Relaxed surfaces of AuLi7F40Ag32 (P2)

Miller indices refer to the conventional cell with roughly a = 10.7 Å, b = 9.3 Å, c = 10.5 Å, beta = 89.5°. A slab's termination, or an adsorbate's site, needn't be the most stable one. Unless it was free, the lattice is the bulk crystal's, which may come from another functional.

A (010) slab (64 Ag, 2 Au, 80 F and 14 Li atoms), relaxed in r2SCAN with the first 80 atoms held:
160
Lattice="10.4103 0 0 0.089 10.6248 0 0 0 31.54" pbc="T T F"
F 5.205 0 11.919
F 0.045 5.312 12.034
Ag 3.255 1.378 12.053
Ag 6.639 1.987 12.067
F 7.145 4.973 12.088
F 3.354 5.652 12.088
Ag 3.86 8.638 12.067
Ag 7.244 9.247 12.053
Li 0 0 12.154
F 8.441 0.692 12.169
F 0.729 1.981 12.194
F 4.89 3.332 12.234
F 5.609 7.293 12.234
F 9.77 8.644 12.194
F 2.058 9.933 12.169
Ag 9.078 3.371 12.404
Ag 1.972 3.87 12.36
Li 5.25 5.312 12.391
Ag 8.528 6.755 12.36
Ag 1.422 7.254 12.404
F 0 0 14.038
F 5.25 5.312 14.338
F 3.402 0.802 14.497
Ag 8.506 1.376 14.519
Ag 3.898 3.277 14.47
Ag 7.125 3.821 14.488
F 1.991 5.053 14.519
F 8.508 5.572 14.519
Ag 3.374 6.804 14.488
Ag 6.601 7.348 14.47
Ag 1.993 9.249 14.519
F 7.097 9.823 14.497
F 10.132 3.321 14.582
F 0.367 7.304 14.582
F 6.037 1.848 14.677
F 4.463 8.777 14.677
Li 5.205 0 14.842
Ag 1.44 1.891 14.752
Li 0.045 5.312 14.775
Ag 9.059 8.734 14.752
F 0.045 5.312 16.698
Au 0 0 16.795
F 5.205 0 16.79
F 8.385 0.35 16.779
F 4.608 3.511 16.778
Ag 2.157 4.06 16.784
Ag 8.342 6.564 16.784
F 5.891 7.114 16.778
F 2.114 10.275 16.779
Ag 9.019 3.407 16.873
Ag 1.481 7.218 16.873
F 7.077 4.566 16.98
F 3.423 6.059 16.98
Ag 6.545 2.038 17.119
Li 5.25 5.312 17.125
Ag 3.954 8.587 17.119
Ag 3.392 1.558 17.191
F 0.616 2.476 17.197
F 9.883 8.149 17.197
Ag 7.108 9.066 17.191
F 5.25 5.312 19.09
F 3.258 0.253 19.227
Ag 8.555 1.476 19.215
F 5.446 1.986 19.249
F 5.054 8.639 19.249
Ag 1.944 9.149 19.215
F 7.242 10.372 19.227
F 1.856 4.579 19.265
F 8.643 6.046 19.265
Ag 1.348 1.983 19.361
Ag 7.189 3.934 19.426
Ag 3.31 6.691 19.426
Ag 9.151 8.642 19.361
Li 5.205 0 19.46
Ag 3.754 3.425 19.459
F 9.62 3.43 19.492
F 0.879 7.195 19.492
Ag 6.745 7.199 19.459
Li 0.045 5.312 19.573
F 0 0 19.734
F 1.535 2.609 6.694
F 8.964 8.015 6.694
F 8.464 0.486 7.207
F 2.036 10.139 7.207
Au 0 0 7.256
F 4.439 3.744 7.307
Ag 2.246 4.659 7.324
Ag 8.254 5.966 7.324
F 6.06 6.881 7.307
Ag 6.354 1.957 7.517
Ag 9.884 2.876 7.525
F 7.696 3.753 7.521
F 2.803 6.872 7.521
Ag 0.615 7.749 7.525
Ag 4.145 8.668 7.517
F 5.205 0 7.564
Ag 3.309 1.583 7.705
Li 5.25 5.312 7.722
Ag 7.19 9.041 7.705
F 0.045 5.312 7.773
F 5.25 5.312 9.578
Ag 8.475 1.444 9.713
Ag 1.217 1.965 9.729
Ag 9.282 8.66 9.729
Ag 2.024 9.181 9.713
F 3.249 0.368 9.754
F 5.538 1.983 9.798
F 1.813 4.355 9.817
F 8.687 6.27 9.817
F 4.961 8.642 9.798
F 7.25 10.257 9.754
Li 5.205 0 9.906
Li 0.045 5.312 9.891
Ag 3.784 3.339 9.967
F 9.573 3.448 9.959
Ag 7.203 3.983 9.951
Ag 3.296 6.642 9.951
F 0.926 7.177 9.959
Ag 6.716 7.285 9.967
F 0 0 10.223
Ag 3.251 1.418 21.514
Ag 6.672 1.976 21.501
Ag 3.828 8.649 21.501
Ag 7.248 9.207 21.514
F 7.155 4.97 21.581
F 3.344 5.655 21.581
Li 0 0 21.674
F 5.205 0 21.693
F 8.446 0.566 21.687
F 0.591 1.961 21.663
F 4.898 3.345 21.675
F 0.045 5.312 21.68
F 5.601 7.28 21.675
F 9.908 8.664 21.663
F 2.054 10.059 21.687
Ag 1.951 3.862 21.806
Ag 8.549 6.763 21.806
Ag 9.062 3.34 21.882
Li 5.25 5.312 21.855
Ag 1.438 7.285 21.882
Li 5.205 0 23.78
F 0 0 23.873
Ag 3.907 3.308 23.886
Ag 7.177 3.849 23.927
F 5.25 5.312 23.854
Ag 3.322 6.776 23.927
Ag 6.592 7.317 23.886
F 3.349 0.774 24.031
Ag 8.461 1.353 23.972
Ag 1.47 1.963 24.012
Li 0.045 5.312 24.017
Ag 9.029 8.662 24.012
Ag 2.038 9.272 23.972
F 7.15 9.851 24.031
F 6.009 1.947 24.071
F 10.121 3.29 24.119
F 2.05 4.973 24.079
F 8.449 5.651 24.079
F 0.379 7.335 24.119
F 4.49 8.677 24.071

A (010) slab (64 Ag, 2 Au, 80 F and 14 Li atoms), relaxed in r2SCAN with the first 80 atoms held:
160
Lattice="10.4103 0 0 0.089 10.6248 0 0 0 31.5028" pbc="T T F"
F 0 0 11.646
F 5.25 5.312 11.946
F 3.402 0.802 12.105
Ag 8.506 1.376 12.127
Ag 3.898 3.277 12.077
Ag 7.125 3.821 12.096
F 1.991 5.053 12.127
F 8.508 5.572 12.127
Ag 3.374 6.804 12.096
Ag 6.601 7.348 12.077
Ag 1.993 9.249 12.127
F 7.097 9.823 12.105
F 10.132 3.321 12.19
F 0.367 7.304 12.19
F 6.037 1.848 12.284
F 4.463 8.777 12.284
Li 5.205 0 12.45
Ag 1.44 1.891 12.36
Li 0.045 5.312 12.382
Ag 9.059 8.734 12.36
F 0.045 5.312 14.306
Au 0 0 14.402
F 5.205 0 14.397
F 8.385 0.35 14.387
F 4.608 3.511 14.385
Ag 2.157 4.06 14.392
Ag 8.342 6.564 14.392
F 5.891 7.114 14.385
F 2.114 10.275 14.387
Ag 9.019 3.407 14.481
Ag 1.481 7.218 14.481
F 7.077 4.566 14.588
F 3.423 6.059 14.588
Ag 6.545 2.038 14.727
Li 5.25 5.312 14.733
Ag 3.954 8.587 14.727
Ag 3.392 1.558 14.799
F 0.616 2.476 14.805
F 9.883 8.149 14.805
Ag 7.108 9.066 14.799
F 5.25 5.312 16.698
F 3.258 0.253 16.835
Ag 8.555 1.476 16.823
Ag 1.944 9.149 16.823
F 7.242 10.372 16.835
F 5.446 1.986 16.857
F 1.856 4.579 16.873
F 8.643 6.046 16.873
F 5.054 8.639 16.857
Ag 1.348 1.983 16.969
Ag 7.189 3.934 17.034
Ag 3.31 6.691 17.034
Ag 9.151 8.642 16.969
Li 5.205 0 17.068
Ag 3.754 3.425 17.067
F 9.62 3.43 17.1
F 0.879 7.195 17.1
Ag 6.745 7.199 17.067
Li 0.045 5.312 17.181
F 0 0 17.342
F 5.205 0 19.025
F 0.045 5.312 19.14
Ag 3.255 1.378 19.159
Ag 6.639 1.987 19.173
F 7.145 4.973 19.194
F 3.354 5.652 19.194
Ag 3.86 8.638 19.173
Ag 7.244 9.247 19.159
Li 0 0 19.26
F 8.441 0.692 19.275
F 0.729 1.981 19.301
F 4.89 3.332 19.34
F 5.609 7.293 19.34
F 9.77 8.644 19.301
F 2.058 9.933 19.275
Ag 9.078 3.371 19.51
Ag 1.972 3.87 19.466
Li 5.25 5.312 19.497
Ag 8.528 6.755 19.466
Ag 1.422 7.254 19.51
F 3.148 0.335 7.304
F 1.999 4.675 7.337
F 8.5 5.95 7.337
F 7.351 10.289 7.304
F 5.546 2.115 7.365
F 9.81 3.272 7.369
F 0.689 7.353 7.369
F 4.953 8.51 7.365
Li 5.205 0 7.49
Ag 8.52 1.478 7.452
Ag 1.413 1.959 7.493
Ag 9.086 8.666 7.493
Ag 1.979 9.146 7.452
Ag 3.784 3.413 7.561
Ag 7.181 3.909 7.588
Li 0.045 5.312 7.583
Ag 3.318 6.716 7.588
Ag 6.715 7.211 7.561
F 0 0 7.7
F 5.25 5.312 7.665
F 5.205 0 9.438
F 0.045 5.312 9.508
Li 0 0 9.739
Ag 3.296 1.422 9.656
Ag 6.647 1.941 9.694
Ag 3.852 8.684 9.694
Ag 7.204 9.203 9.656
F 8.428 0.563 9.831
F 0.608 2.022 9.807
F 7.215 4.94 9.787
F 3.284 5.685 9.787
F 9.891 8.603 9.807
F 2.071 10.061 9.831
F 4.887 3.307 9.905
Ag 9.066 3.371 9.915
Ag 1.943 3.859 9.945
Li 5.25 5.312 9.865
Ag 8.556 6.766 9.945
Ag 1.433 7.254 9.915
F 5.613 7.317 9.905
F 0 0 21.185
Ag 7.112 3.781 21.518
Ag 3.387 6.843 21.518
F 3.271 0.537 21.606
F 5.752 1.895 21.628
Ag 3.811 3.29 21.552
F 2.006 5.052 21.606
F 8.493 5.573 21.606
Ag 6.688 7.335 21.552
F 4.748 8.73 21.628
F 7.229 10.088 21.606
Ag 8.545 1.393 21.689
F 10.128 3.323 21.667
F 5.25 5.312 21.658
F 0.372 7.302 21.667
Ag 1.954 9.232 21.689
Li 5.205 0 21.792
Ag 1.406 1.86 21.838
Li 0.045 5.312 21.842
Ag 9.094 8.765 21.838
F 5.205 0 23.826
F 0.045 5.312 23.752
Li 5.25 5.312 23.753
Ag 3.33 1.551 23.943
Ag 6.585 2.039 23.896
Ag 9.075 3.376 23.932
Ag 2.131 4.086 23.877
Ag 8.369 6.539 23.877
Ag 1.424 7.249 23.932
Ag 3.915 8.586 23.896
Ag 7.169 9.074 23.943
F 4.64 3.442 23.978
F 7.14 4.543 24.022
F 3.359 6.082 24.022
F 5.859 7.183 23.978
Au 0 0 24.118
F 8.375 0.379 24.2
F 2.124 10.246 24.2
F 0.673 2.537 24.43
F 9.826 8.088 24.43
